Relaxed point defects in BeO (R3m)

Each is one defect in a periodic cell, named by the atoms that it adds and removes. Nearby atoms may have rearranged, and its site needn't be the most stable one. Unless it was free, the lattice is the bulk crystal's, which may come from another functional.

Cl in place of one O atom (Be65ClO64, charge -1), loosely relaxed in r2SCAN:
130
Lattice="-6.7163 -6.9798 0 2.6865 -9.3064 0 -1.3433 0.7755 10.9453" pbc="T T T"
Be -4.025 -11.643 0.009
Be -2.697 -9.307 0.002
Be -1.348 -6.978 0.017
Be -0.01 -4.66 0.011
Be -2.689 -4.647 -0.001
O -2.676 -13.956 1.635
O -4.027 -11.635 1.65
O -1.35 -11.638 1.644
O -5.374 -9.322 1.636
O -2.699 -9.312 1.641
O -0.021 -9.308 1.633
O -6.715 -6.987 1.649
O -4.024 -6.982 1.633
O 1.334 -6.97 1.639
O -2.692 -4.653 1.644
O -0.007 -4.649 1.648
O -1.353 -2.342 1.634
O -1.35 -6.979 1.657
Be -4.034 -14.707 2.132
Be 1.308 -10.098 2.131
Be -5.35 -7.776 2.14
Be -2.688 -12.408 2.192
Be -4.03 -10.089 2.198
Be -1.355 -10.083 2.185
Be -2.688 -7.765 2.191
Be -0.001 -7.758 2.187
Be -4.029 -5.432 2.186
Be -1.345 -5.425 2.194
Be 1.337 -5.425 2.189
Be -2.696 -3.105 2.19
Be -0.006 -3.107 2.192
O -4.016 -14.717 3.761
O -5.377 -12.397 3.817
O -2.688 -12.413 3.831
O -4.035 -10.091 3.828
O -1.361 -10.091 3.813
O -5.351 -7.775 3.777
O -2.697 -7.763 3.813
O 0 -7.757 3.828
O -4.031 -5.437 3.83
O -1.349 -5.412 3.816
O -2.696 -3.106 3.83
O -0.004 -3.098 3.828
O -1.361 -0.801 3.758
Be -6.719 -6.986 4.02
Be -2.678 -13.955 4.365
Be -4.036 -11.636 4.378
Be -1.351 -11.626 4.375
Be -5.37 -9.331 4.37
Be -2.684 -9.306 4.406
Be -0.02 -9.321 4.357
Be -4.016 -6.989 4.367
Be -1.362 -6.968 4.355
Be 1.345 -6.963 4.363
Be -2.685 -4.656 4.377
Be -0.003 -4.665 4.411
Be -1.349 -2.345 4.367
O -0.03 -9.405 5.944
O -1.448 -6.912 5.931
O -5.299 -13.897 5.95
O -4.014 -11.638 6.017
O -1.35 -11.631 6.017
O -5.36 -9.359 6.023
O -2.719 -9.317 6.01
Cl -6.745 -6.976 6.015
O -4.01 -6.977 6.025
O -5.322 -4.622 6.026
O -2.705 -4.646 6.024
O -0.005 -4.635 6.02
O -1.359 -2.392 6.023
Be -4.022 -13.175 6.554
Be -5.374 -10.931 6.562
Be -2.685 -10.822 6.559
Be -4 -8.556 6.568
Be -2.676 -6.194 6.555
Be -1.338 -3.946 6.568
Be -4.006 -3.833 6.569
Be -2.698 -1.56 6.554
Be -6.717 -8.836 6.663
Be -1.103 -8.345 6.699
Be -0.039 -6.522 6.707
Be -5.139 -6.07 6.669
Be 0.864 -8.264 6.761
O -4.033 -13.195 8.214
O -5.363 -10.86 8.223
O -2.703 -10.878 8.217
O -4.064 -8.529 8.218
O -2.689 -6.198 8.222
O -4.028 -3.869 8.221
O -1.362 -3.867 8.228
O -2.698 -1.545 8.215
O -6.716 -8.593 8.25
O -1.478 -8.583 8.314
O 1.418 -8.582 8.31
O -5.324 -6.187 8.254
O -0.018 -6.074 8.322
Be -0.053 -7.733 8.414
Be -5.376 -12.399 8.783
Be -2.699 -12.411 8.755
Be -4.032 -10.084 8.755
Be -1.376 -10.088 8.776
Be -5.38 -7.769 8.767
Be -2.726 -7.76 8.786
Be -6.715 -5.433 8.781
Be -3.997 -5.41 8.798
Be -1.356 -5.406 8.795
Be 0.001 -3.153 8.795
Be -2.689 -3.087 8.76
Be -1.349 -0.787 8.778
O -5.359 -12.405 10.426
O -2.687 -12.41 10.403
O -6.718 -10.103 10.422
O -4.033 -10.081 10.408
O -1.351 -10.1 10.422
O -5.388 -7.759 10.406
O -0.012 -7.755 10.445
O -2.721 -7.741 10.429
O -6.707 -5.424 10.422
O -4.03 -5.421 10.423
O -1.368 -5.42 10.434
O -2.691 -3.104 10.406
O -1.349 -0.798 10.421
Be -4.026 -13.183 10.939
Be -2.689 -10.858 10.942
Be -6.727 -8.545 10.941
Be -1.337 -8.514 10.906
Be 1.311 -8.52 10.9
Be -5.377 -6.203 10.939
Be -0.009 -6.229 10.913
Be -2.696 -1.558 10.939

Cl in place of one O atom (Be65ClO64, atomic moments summing to 0.6 μB), loosely relaxed in r2SCAN:
130
Lattice="-6.7163 -6.9798 0 2.6865 -9.3064 0 -1.3433 0.7755 10.9453" pbc="T T T"
Be -4.025 -11.643 0.009
Be -1.346 -11.637 -0.001
Be -2.695 -9.31 0.002
Be -1.347 -6.981 0.013
Be -0.009 -4.659 0.01
Be -2.688 -4.648 0.004
O -2.679 -13.958 1.635
O -1.348 -11.637 1.645
O -5.374 -9.323 1.637
O -2.696 -9.312 1.643
O -0.015 -9.307 1.625
O -6.719 -6.985 1.639
O -4.024 -6.984 1.634
O 1.336 -6.974 1.627
O -2.689 -4.656 1.649
O -0.005 -4.653 1.649
O -1.351 -2.341 1.635
O -4.028 -11.636 1.65
O -1.347 -6.981 1.654
Be -4.033 -14.706 2.134
Be 1.31 -10.1 2.133
Be -5.349 -7.777 2.139
Be -2.686 -12.41 2.189
Be -4.029 -10.089 2.195
Be -1.353 -10.084 2.183
Be -2.685 -7.763 2.188
Be -0.001 -7.757 2.182
Be -4.029 -5.433 2.183
Be -1.344 -5.429 2.194
Be 1.338 -5.426 2.187
Be -2.695 -3.108 2.189
Be -0.006 -3.108 2.19
O -4.023 -14.716 3.768
O -5.374 -12.399 3.822
O -2.685 -12.411 3.831
O -4.029 -10.087 3.835
O -1.358 -10.088 3.818
O -5.353 -7.776 3.78
O -2.692 -7.76 3.823
O 0.002 -7.758 3.826
O -4.032 -5.437 3.831
O -1.347 -5.421 3.827
O -2.694 -3.108 3.832
O -0.002 -3.107 3.836
O -1.367 -0.8 3.767
Be -6.721 -6.987 4.016
Be -2.677 -13.954 4.36
Be -4.029 -11.637 4.373
Be -1.347 -11.629 4.37
Be -5.371 -9.33 4.367
Be -2.684 -9.305 4.387
Be -0.019 -9.315 4.354
Be -4.019 -6.985 4.363
Be -1.354 -6.974 4.358
Be 1.341 -6.965 4.356
Be -2.688 -4.658 4.373
Be -0.002 -4.667 4.391
Be -1.349 -2.348 4.363
O -4.01 -11.637 6.019
O -1.344 -11.629 6.018
O -5.359 -9.365 6.029
O -0.052 -9.366 5.973
O -2.688 -9.296 6.029
Cl -6.765 -6.964 6.023
O -4.003 -6.977 6.027
O -1.405 -6.941 5.97
O 1.377 -6.914 5.975
O -2.7 -4.654 6.024
O -0.007 -4.677 6.036
O -5.33 -4.62 6.025
O -1.36 -2.393 6.026
Be -4.02 -13.176 6.562
Be -5.36 -10.925 6.57
Be -2.679 -10.84 6.564
Be -4.016 -8.547 6.572
Be -1.293 -8.465 6.614
Be -0.026 -6.302 6.621
Be -2.668 -6.198 6.563
Be -1.353 -3.937 6.575
Be -4.006 -3.837 6.571
Be -2.697 -1.559 6.562
Be -6.719 -8.83 6.665
Be -5.137 -6.066 6.668
Be 0.864 -8.259 6.76
O -4.03 -13.193 8.213
O -5.366 -10.866 8.22
O -2.696 -10.869 8.213
O -6.716 -8.586 8.248
O -4.053 -8.533 8.214
O -2.689 -6.199 8.221
O -4.024 -3.871 8.22
O -1.354 -3.876 8.225
O -2.692 -1.548 8.213
O -1.431 -8.561 8.27
O 1.372 -8.554 8.296
O -5.332 -6.188 8.251
O -0.015 -6.126 8.278
Be -0.042 -7.74 8.659
Be -5.373 -12.407 8.777
Be -2.691 -12.411 8.758
Be -4.031 -10.087 8.761
Be -1.364 -10.089 8.771
Be -5.374 -7.767 8.772
Be -2.717 -7.757 8.779
Be -6.714 -5.429 8.778
Be -4 -5.41 8.801
Be -1.355 -5.415 8.787
Be -2.687 -3.093 8.765
Be 0.001 -3.149 8.8
Be -1.35 -0.788 8.777
O -5.365 -12.41 10.416
O -2.685 -12.411 10.4
O -6.718 -10.102 10.422
O -4.033 -10.085 10.406
O -1.351 -10.092 10.412
O -5.383 -7.76 10.405
O -0.014 -7.754 10.39
O -2.711 -7.75 10.417
O -6.711 -5.427 10.415
O -4.027 -5.422 10.422
O -1.36 -5.424 10.422
O -2.689 -3.104 10.406
O -1.348 -0.792 10.415
Be -4.024 -13.183 10.939
Be -6.722 -8.544 10.941
Be -1.349 -8.524 10.918
Be 1.327 -8.528 10.909
Be -5.373 -6.205 10.939
Be -0.009 -6.213 10.921
Be -2.695 -1.559 10.939

Cl in place of one O atom (Be65ClO64, charge -3), loosely relaxed in r2SCAN:
130
Lattice="-6.7163 -6.9798 0 2.6865 -9.3064 0 -1.3433 0.7755 10.9453" pbc="T T T"
Be -2.371 -14.096 0.15
Be -5.618 -9.445 0.085
Be -2.461 -9.438 0.083
Be -4.029 -6.45 0.207
Be -2.984 -4.795 0.152
O -4.044 -11.608 1.645
O 0.017 -9.309 1.648
O -6.711 -6.968 1.645
O -1.345 -6.988 1.646
O 1.317 -6.976 1.64
O -2.802 -13.864 1.73
O -1.329 -11.639 1.652
O -5.428 -9.345 1.682
O -2.636 -9.35 1.675
O 0.004 -4.673 1.651
O -2.567 -4.576 1.749
O -1.344 -2.31 1.65
O -4.029 -7.083 1.755
Be -4.03 -5.377 1.886
Be -4.048 -14.703 2.202
Be -5.372 -12.407 2.188
Be -2.709 -12.378 2.219
Be -4.033 -10.087 2.193
Be -1.307 -10.107 2.225
Be 1.359 -10.081 2.19
Be -5.38 -7.766 2.217
Be -2.677 -7.776 2.211
Be -0.002 -7.753 2.19
Be -1.33 -5.429 2.221
Be -2.665 -3.087 2.232
Be -0.045 -3.135 2.219
O -4.049 -14.721 3.822
O -5.373 -12.401 3.834
O -2.688 -12.37 3.842
O -4.024 -10.081 3.809
O -1.326 -10.087 3.835
O -5.393 -7.765 3.844
O -2.653 -7.772 3.826
O 0.008 -7.76 3.831
O -4.031 -5.401 3.814
O -0.03 -3.126 3.828
O -1.355 -0.783 3.81
O -1.332 -5.449 3.857
O -2.692 -3.083 3.853
Be -5.383 -9.332 4.349
Be -6.741 -6.963 4.347
Be -4.008 -6.934 4.311
Be -2.664 -13.967 4.375
Be -4.023 -11.624 4.385
Be -1.343 -11.631 4.398
Be -2.687 -9.302 4.403
Be 0.005 -9.314 4.381
Be -1.339 -6.992 4.386
Be 1.35 -6.977 4.38
Be -2.716 -4.66 4.357
Be -0.01 -4.662 4.395
Be -1.35 -2.325 4.419
O -5.379 -9.438 5.913
O -6.832 -6.917 5.911
O -3.921 -6.924 5.899
O -4.03 -11.641 6.014
O -1.343 -11.63 6.02
O -2.654 -9.328 5.99
O -0.016 -9.309 6.011
O -1.317 -6.99 6.019
O 1.331 -6.963 6.014
O -0.011 -4.673 6.029
O -5.374 -4.612 5.984
O -2.676 -4.645 6.013
O -1.375 -2.341 6.01
Be -3.997 -13.203 6.548
Be -5.373 -10.882 6.55
Be -2.69 -10.829 6.541
Be -1.375 -8.551 6.549
Be 1.317 -8.525 6.536
Be -2.669 -6.196 6.525
Be -4.052 -3.898 6.545
Be -6.425 -8.359 6.634
Be -4.339 -8.352 6.624
Be -5.373 -6.544 6.621
Be 0.003 -6.208 6.569
Be -1.351 -3.848 6.559
Be -2.669 -1.568 6.558
O -4.041 -13.158 8.192
O -2.681 -10.852 8.181
O -5.378 -10.844 8.213
O -3.928 -8.583 8.249
O -1.319 -8.534 8.207
O 1.335 -8.541 8.187
Be -5.376 -7.748 8.18
O -2.675 -6.224 8.183
O 0.002 -6.211 8.21
O -5.374 -6.083 8.225
O -4.021 -3.865 8.191
O -1.358 -3.905 8.213
O -2.713 -1.554 8.21
O -6.824 -8.589 8.256
Be -2.681 -12.395 8.722
Be -4.012 -10.087 8.747
Be -1.351 -10.086 8.739
Be -2.664 -7.771 8.744
Be 0.014 -7.76 8.745
Be -6.722 -5.406 8.743
Be -4.021 -5.414 8.744
Be -1.349 -5.443 8.748
Be -5.363 -12.403 8.785
Be -2.702 -3.111 8.784
Be -0.032 -3.115 8.761
Be -1.373 -0.793 8.752
O -2.674 -12.294 10.313
O -6.821 -5.435 10.344
O -3.92 -5.449 10.347
O -5.413 -12.379 10.387
O -6.759 -10.129 10.425
O -4.008 -10.114 10.419
O -1.347 -10.068 10.4
O -2.617 -7.78 10.421
O 0 -7.756 10.397
Cl -5.379 -7.728 10.398
O -1.338 -5.454 10.396
O -2.662 -3.087 10.398
O -1.417 -0.785 10.423
Be -5.378 -10.895 10.937
Be -2.669 -10.866 10.932
Be -1.293 -8.536 10.942
Be 1.335 -8.525 10.931
Be -2.668 -6.21 10.93
Be 0.034 -6.19 10.923
Be -1.403 -3.915 10.933
Be -2.738 -1.592 10.938

Cl in place of one O atom (Be65ClO64, charge -2, atomic moments summing to 0.6 μB), loosely relaxed in r2SCAN:
130
Lattice="-6.7163 -6.9798 0 2.6865 -9.3064 0 -1.3433 0.7755 10.9453" pbc="T T T"
Be -2.599 -13.976 0.044
Be -4.034 -11.655 0.001
Be -1.396 -2.349 0
Be -5.613 -9.444 0.088
Be -2.462 -9.433 0.083
Be -2.777 -4.685 0.053
Be -4.028 -6.463 0.189
O -4.042 -11.62 1.645
O 0.012 -9.31 1.646
O -6.712 -6.977 1.644
O -1.342 -6.991 1.644
O 1.329 -6.979 1.638
O -1.35 -2.322 1.648
O -2.753 -13.896 1.689
O -1.334 -11.635 1.65
O -5.419 -9.341 1.682
O -2.642 -9.341 1.674
O -4.028 -7.022 1.738
O -0.006 -4.671 1.651
O -2.615 -4.603 1.704
Be -4.03 -5.384 2.088
Be -4.04 -14.715 2.194
Be -2.7 -12.386 2.213
Be -4.028 -10.091 2.198
Be -1.311 -10.103 2.233
Be 1.35 -10.085 2.193
Be -5.38 -7.763 2.213
Be -2.675 -7.77 2.209
Be 0.003 -7.757 2.196
Be -1.339 -5.436 2.214
Be 1.34 -5.431 2.194
Be -2.677 -3.091 2.224
Be -0.042 -3.13 2.224
O -4.041 -14.719 3.809
O -5.375 -12.403 3.832
O -2.689 -12.383 3.833
O -4.022 -10.088 3.809
O -1.328 -10.089 3.839
O -5.386 -7.763 3.835
O -2.658 -7.771 3.821
O 0.008 -7.761 3.832
O -4.032 -5.399 3.789
O -1.342 -5.443 3.846
O -2.692 -3.093 3.843
O -0.029 -3.127 3.827
O -1.354 -0.785 3.807
Be -5.38 -9.336 4.347
Be -6.741 -6.965 4.344
Be -4.007 -6.952 4.318
Be -2.68 -13.96 4.384
Be -4.025 -11.628 4.387
Be -1.344 -11.634 4.397
Be -2.689 -9.307 4.406
Be 0.005 -9.317 4.385
Be -1.339 -6.992 4.385
Be 1.349 -6.978 4.379
Be -2.704 -4.653 4.37
Be -0.01 -4.663 4.395
Be -1.347 -2.325 4.416
O -5.379 -9.44 5.911
O -6.831 -6.917 5.907
O -3.919 -6.919 5.893
O -4.028 -11.645 6.017
O -1.345 -11.632 6.02
O -2.66 -9.324 5.997
O -0.014 -9.31 6.015
O -1.32 -6.99 6.02
O 1.332 -6.965 6.015
O -0.014 -4.674 6.03
O -5.371 -4.621 5.984
O -2.678 -4.644 6.011
O -1.373 -2.341 6.008
Be -3.998 -13.207 6.543
Be -5.374 -10.884 6.545
Be -2.691 -10.83 6.543
Be 1.32 -8.525 6.536
Be -2.668 -6.196 6.527
Be -4.052 -3.896 6.541
Be -1.373 -8.553 6.551
Be -6.426 -8.362 6.627
Be -4.332 -8.358 6.619
Be -5.373 -6.542 6.614
Be 0.001 -6.21 6.566
Be -1.349 -3.846 6.556
Be -2.668 -1.567 6.554
O -4.038 -13.16 8.197
O -5.38 -10.853 8.219
O -2.683 -10.859 8.194
O -1.32 -8.536 8.212
O 1.345 -8.542 8.199
Be -5.374 -7.75 8.172
O -2.681 -6.224 8.193
O 0.003 -6.208 8.218
O -5.371 -6.085 8.233
O -4.023 -3.865 8.195
O -1.36 -3.9 8.219
O -2.71 -1.56 8.216
O -6.819 -8.59 8.259
O -3.931 -8.586 8.253
Be -2.681 -12.4 8.723
Be -4.014 -10.087 8.748
Be -1.351 -10.087 8.739
Be -2.666 -7.776 8.747
Be 0.015 -7.765 8.741
Be -6.715 -5.408 8.739
Be -4.024 -5.413 8.739
Be -1.352 -5.443 8.744
Be -1.368 -0.797 8.75
Be -5.364 -12.405 8.761
Be -2.701 -3.111 8.761
Be -0.029 -3.112 8.756
O -2.679 -12.344 10.349
O -5.364 -12.402 10.406
O -6.761 -10.136 10.429
O -4.01 -10.117 10.426
O -1.354 -10.076 10.404
O -2.618 -7.773 10.426
O 0.008 -7.757 10.397
Cl -5.376 -7.725 10.397
O -1.329 -5.455 10.397
O -6.798 -5.403 10.371
O -3.939 -5.416 10.372
O -2.704 -3.108 10.416
O -1.417 -0.79 10.428
Be -2.672 -10.875 10.939
Be -1.293 -8.536 10.944
Be 1.337 -8.528 10.939
Be -2.667 -6.211 10.937
Be 0.025 -6.205 10.932
Be -1.39 -3.925 10.943

Cl in place of one O atom (Be125ClO124, charge +1), relaxed in r2SCAN:
250
Lattice="-6.7163 -3.8777 10.9453 0 7.7553 10.9453 -6.7163 3.8777 -10.9453" pbc="T T T"
O -6.717 3.877 -9.289
O -8.087 3.086 -7.164
O -5.346 3.086 -7.164
O -6.717 5.46 -7.164
Be -6.717 3.877 -6.973
Cl -6.718 3.877 -4.946
Be -9.424 2.313 -4.369
Be -4.009 2.314 -4.369
Be -6.717 7.004 -4.369
Be -6.716 2.011 -4.266
Be -8.333 4.81 -4.266
Be -5.101 4.81 -4.266
O -9.401 2.327 -2.732
O -6.717 2.287 -2.693
O -4.032 2.327 -2.732
O -8.094 4.672 -2.694
O -5.34 4.672 -2.693
O -6.718 6.977 -2.732
Be -8.075 3.093 -2.165
Be -5.359 3.093 -2.164
Be -6.717 5.444 -2.165
O -12.089 0.775 -0.544
O -9.399 0.777 -0.544
O -6.717 0.767 -0.521
O -4.035 0.777 -0.544
O -1.344 0.775 -0.544
O -10.742 3.104 -0.543
O -8.059 3.102 -0.535
O -5.375 3.102 -0.535
O -2.691 3.104 -0.544
O -9.41 5.432 -0.521
O -6.717 5.426 -0.535
O -4.023 5.432 -0.521
O -8.06 7.75 -0.544
O -5.374 7.749 -0.544
O -6.717 10.08 -0.544
Be -9.403 2.326 0.002
Be -6.717 2.324 0.011
Be -4.03 2.326 0.002
Be -8.062 4.653 0.011
Be -5.372 4.653 0.011
Be -2.681 4.652 0.009
Be -6.717 6.978 0.002
Be -4.027 6.984 0.009
O -10.736 0.002 1.631
O -2.697 0.002 1.631
O -12.083 2.334 1.632
O -9.402 2.327 1.649
O -4.032 2.327 1.649
O -1.351 2.333 1.631
O -6.716 6.977 1.649
O -8.062 9.295 1.631
O -5.37 9.296 1.631
O -8.059 0 1.652
O -5.374 0 1.652
O -6.717 2.327 1.653
O -10.746 4.653 1.652
O -8.059 4.652 1.653
O -5.374 4.652 1.653
O -2.687 4.653 1.652
O -9.403 6.978 1.652
O -4.03 6.978 1.652
Be -10.741 1.554 2.182
Be -8.058 1.551 2.196
Be -5.375 1.551 2.196
Be -2.692 1.553 2.181
Be -9.402 3.878 2.197
Be -6.716 3.877 2.2
Be -4.031 3.878 2.196
Be -8.06 6.202 2.196
Be -5.373 6.202 2.197
Be -2.685 6.205 2.194
Be -6.716 8.524 2.182
O -9.399 -0.776 3.835
O -6.716 -0.778 3.835
O -4.034 -0.776 3.835
O -5.373 1.55 3.84
O -2.686 1.55 3.834
O -10.747 1.55 3.835
O -8.06 1.55 3.84
O -12.088 3.881 3.835
O -9.404 3.877 3.84
O -6.716 3.877 3.842
O -4.03 3.877 3.84
O -1.346 3.881 3.835
O -10.748 6.205 3.835
O -8.06 6.204 3.84
O -5.372 6.204 3.84
O -2.685 6.205 3.835
O -9.405 8.527 3.835
O -6.716 8.531 3.834
O -4.027 8.527 3.835
Be -10.724 0.004 4.36
Be -8.052 -0.002 4.372
Be -5.381 -0.002 4.373
Be -2.709 0.004 4.36
Be -12.075 2.343 4.36
Be -9.396 2.33 4.376
Be -6.717 2.327 4.379
Be -4.038 2.33 4.376
Be -1.359 2.343 4.36
Be -10.744 4.66 4.373
Be -8.059 4.652 4.379
Be -5.374 4.652 4.379
Be -2.69 4.66 4.372
Be -9.408 6.973 4.372
Be -6.716 6.971 4.376
Be -4.025 6.973 4.373
Be -8.066 9.284 4.36
Be -5.366 9.284 4.36
O -10.692 0.009 6.031
O -8.045 -0.003 6.023
O -5.388 -0.003 6.023
O -2.741 0.008 6.031
O -9.393 2.332 6.029
O -6.716 2.326 6.028
O -4.041 2.332 6.029
O -12.056 2.368 6.031
O -1.379 2.368 6.03
O -10.741 4.666 6.023
O -8.06 4.652 6.028
O -5.374 4.653 6.028
O -2.692 4.668 6.023
O -9.413 6.967 6.023
O -6.716 6.967 6.029
O -4.02 6.968 6.023
O -8.078 9.254 6.031
O -5.354 9.255 6.031
Be -8.053 -1.556 6.566
Be -5.38 -1.556 6.566
Be -9.344 0.782 6.573
Be -6.716 0.776 6.57
Be -4.089 0.781 6.573
Be -10.712 3.149 6.573
Be -8.051 3.107 6.574
Be -5.383 3.107 6.574
Be -2.723 3.15 6.573
Be -12.09 5.436 6.566
Be -9.402 5.427 6.57
Be -6.717 5.417 6.574
Be -4.032 5.427 6.57
Be -1.344 5.436 6.566
Be -8.084 7.7 6.573
Be -5.35 7.7 6.574
Be -10.754 7.75 6.566
Be -2.68 7.751 6.566
O -8.06 -1.551 8.213
O -5.372 -1.551 8.213
O -9.393 0.781 8.221
O -6.716 0.777 8.216
O -4.04 0.781 8.221
O -10.737 3.107 8.221
O -8.057 3.103 8.22
O -5.376 3.103 8.22
O -2.697 3.107 8.221
O -12.09 5.426 8.213
O -9.401 5.426 8.216
O -6.717 5.424 8.22
O -4.032 5.427 8.216
O -1.344 5.427 8.213
O -8.06 7.743 8.221
O -5.374 7.743 8.221
O -10.746 7.754 8.213
O -2.688 7.755 8.213
Be -9.397 -0.774 8.763
Be -6.716 -0.775 8.758
Be -4.036 -0.774 8.763
Be -10.711 1.571 8.809
Be -8.051 1.555 8.77
Be -5.383 1.555 8.77
Be -2.723 1.571 8.808
Be -12.086 3.88 8.763
Be -9.395 3.882 8.77
Be -6.717 3.877 8.769
Be -4.039 3.883 8.77
Be -1.349 3.881 8.763
Be -10.745 6.202 8.758
Be -8.061 6.193 8.77
Be -5.373 6.193 8.77
Be -2.689 6.203 8.758
Be -0.001 6.204 8.756
Be -9.404 8.524 8.763
Be -6.717 8.489 8.809
Be -4.029 8.525 8.763
Be -1.343 8.53 8.756
O -6.716 -0.776 10.4
O -8.059 1.55 10.41
O -5.374 1.55 10.41
O -9.403 3.878 10.41
O -6.717 3.877 10.41
O -4.031 3.878 10.41
O -10.746 6.203 10.4
O -8.061 6.202 10.41
O -5.373 6.203 10.41
O -2.688 6.203 10.4
Be -8.064 -1.547 10.929
Be -5.369 -1.547 10.93
Be -6.716 0.775 10.946
Be -8.058 3.102 10.949
Be -5.375 3.102 10.949
Be -12.088 5.422 10.93
Be -9.403 5.427 10.946
Be -6.717 5.426 10.949
Be -4.03 5.428 10.946
Be -1.346 5.422 10.93
Be -10.74 7.756 10.93
Be -2.693 7.756 10.93
Be -4.036 0.775 10.955
Be -2.69 3.106 10.954
Be -8.063 7.75 10.954
Be -5.371 7.75 10.954
O -6.717 0.775 12.593
O -8.06 3.101 12.594
O -5.373 3.102 12.594
O -9.403 5.428 12.593
O -6.717 5.428 12.594
O -4.03 5.428 12.593
Be -6.717 -2.284 13.081
Be -8.062 0.007 13.134
Be -5.371 0.008 13.134
Be -6.716 2.328 13.138
Be -4.032 2.327 13.139
Be -10.74 4.647 13.134
Be -2.693 4.647 13.134
Be -8.058 4.651 13.138
Be -5.375 4.652 13.138
Be -12.052 6.958 13.081
Be -9.395 6.977 13.134
Be -6.717 6.977 13.139
Be -4.038 6.977 13.134
Be -1.381 6.957 13.081
O -6.717 2.327 14.781
O -8.059 4.653 14.781
O -5.374 4.652 14.781
Be -6.717 0.781 15.317
Be -8.058 3.103 15.318
Be -5.375 3.102 15.318
Be -9.397 5.425 15.317
Be -6.716 5.426 15.318
Be -4.036 5.425 15.317
O -6.717 0.779 16.967
O -8.057 3.103 16.967
O -5.376 3.103 16.967
O -9.399 5.426 16.967
O -6.716 5.425 16.967
O -4.034 5.426 16.967
Be -6.717 3.877 17.511
O -6.716 3.877 19.159
Be -5.374 4.652 19.701
Be -6.716 3.877 21.873

Cl in place of one O atom (Be65ClO64, charge +1), relaxed in HSE06:
130
Lattice="-6.7163 -6.9798 0 2.6865 -9.3064 0 -1.3433 0.7755 10.9453" pbc="T T T"
Be -4.023 -11.638 0.004
Be -2.688 -9.309 0
Be -1.339 -6.98 0.009
Be 1.34 -6.971 0
Be -0.005 -4.654 0.01
Be -2.684 -4.646 0.007
O -2.678 -13.951 1.633
O -4.026 -11.637 1.647
O -1.341 -11.63 1.642
O -5.37 -9.315 1.634
O -2.689 -9.307 1.645
O -0.011 -9.304 1.637
O -4.019 -6.98 1.633
O 1.34 -6.969 1.639
O -1.348 -2.334 1.634
O -6.715 -6.979 1.658
O -1.339 -6.979 1.651
O -2.686 -4.652 1.65
O -0.003 -4.653 1.652
Be -4.027 -14.694 2.142
Be 1.309 -10.1 2.141
Be -5.338 -7.775 2.141
Be -5.374 -12.399 2.188
Be -2.68 -12.402 2.186
Be -4.026 -10.088 2.184
Be -1.351 -10.082 2.185
Be -2.678 -7.757 2.185
Be 0.001 -7.753 2.184
Be -4.026 -5.428 2.181
Be -1.344 -5.428 2.192
Be -2.692 -3.105 2.186
Be -0.002 -3.103 2.181
O -4.026 -14.701 3.785
O -5.375 -12.401 3.834
O -2.681 -12.405 3.831
O -4.028 -10.088 3.829
O -1.348 -10.079 3.831
O -5.345 -7.772 3.785
O -2.678 -7.757 3.832
O 0.006 -7.753 3.833
O -4.029 -5.433 3.832
O -1.342 -5.427 3.838
O -2.689 -3.105 3.833
O -0.002 -3.097 3.831
O -1.372 -0.789 3.784
Be -6.715 -6.979 3.972
Be -2.668 -13.945 4.357
Be -4.025 -11.635 4.366
Be -1.343 -11.627 4.365
Be -5.367 -9.327 4.356
Be -2.691 -9.309 4.366
Be -0.02 -9.299 4.357
Be -4.008 -6.979 4.356
Be -1.34 -6.977 4.368
Be 1.334 -6.963 4.358
Be -2.685 -4.655 4.368
Be -0.002 -4.65 4.369
Be -1.351 -2.343 4.357
O -4.018 -11.647 6.019
O -1.336 -11.616 6.018
O -5.36 -9.357 6.026
O -2.703 -9.308 6.019
O -0.052 -9.292 6.027
Cl -6.714 -6.979 6.002
O -3.98 -6.976 6.027
O -1.331 -6.977 6.024
O 1.316 -6.939 6.029
O -2.689 -4.662 6.024
O -5.334 -4.616 6.027
O -0.006 -4.644 6.025
O -1.364 -2.37 6.027
Be -4.02 -13.175 6.576
Be -5.348 -10.904 6.572
Be -2.686 -10.857 6.566
Be -4.026 -8.544 6.575
Be -1.396 -8.527 6.572
Be -2.642 -6.205 6.575
Be -0.02 -6.165 6.576
Be -1.365 -3.914 6.577
Be -4 -3.833 6.572
Be -2.698 -1.548 6.576
Be -6.718 -8.841 6.678
Be 1.077 -8.375 6.677
Be -5.102 -6.051 6.677
O -4.024 -13.19 8.214
O -5.37 -10.872 8.218
O -2.685 -10.857 8.21
O -4.034 -8.531 8.213
O -1.355 -8.524 8.218
O 1.31 -8.509 8.25
O -5.339 -6.186 8.25
O -2.681 -6.2 8.221
O -0.004 -6.201 8.222
O -4.017 -3.869 8.218
O -1.342 -3.886 8.222
O -2.684 -1.543 8.215
O -6.716 -8.569 8.25
Be -5.368 -12.416 8.772
Be -2.68 -12.404 8.764
Be -4.027 -10.088 8.765
Be -1.35 -10.079 8.764
Be -5.361 -7.764 8.779
Be -2.695 -7.753 8.771
Be -0.035 -7.737 8.806
Be -6.714 -5.417 8.779
Be -3.996 -5.406 8.805
Be -1.343 -5.43 8.778
Be -2.68 -3.096 8.769
Be 0.003 -3.143 8.804
Be -1.354 -0.78 8.778
O -5.37 -12.412 10.406
O -2.681 -12.406 10.4
O -6.715 -10.096 10.419
O -4.029 -10.084 10.402
O -1.343 -10.08 10.401
O -5.374 -7.757 10.406
O -2.693 -7.753 10.406
O -0.009 -7.751 10.423
O -6.715 -5.429 10.409
O -4.018 -5.421 10.419
O -1.345 -5.426 10.411
O -2.684 -3.101 10.404
O -1.343 -0.775 10.408
Be -4.021 -13.179 10.937
Be -2.685 -10.856 10.941
Be -6.715 -8.54 10.939
Be -1.356 -8.53 10.942
Be 1.342 -8.529 10.939
Be -5.364 -6.202 10.939
Be -2.689 -1.555 10.938
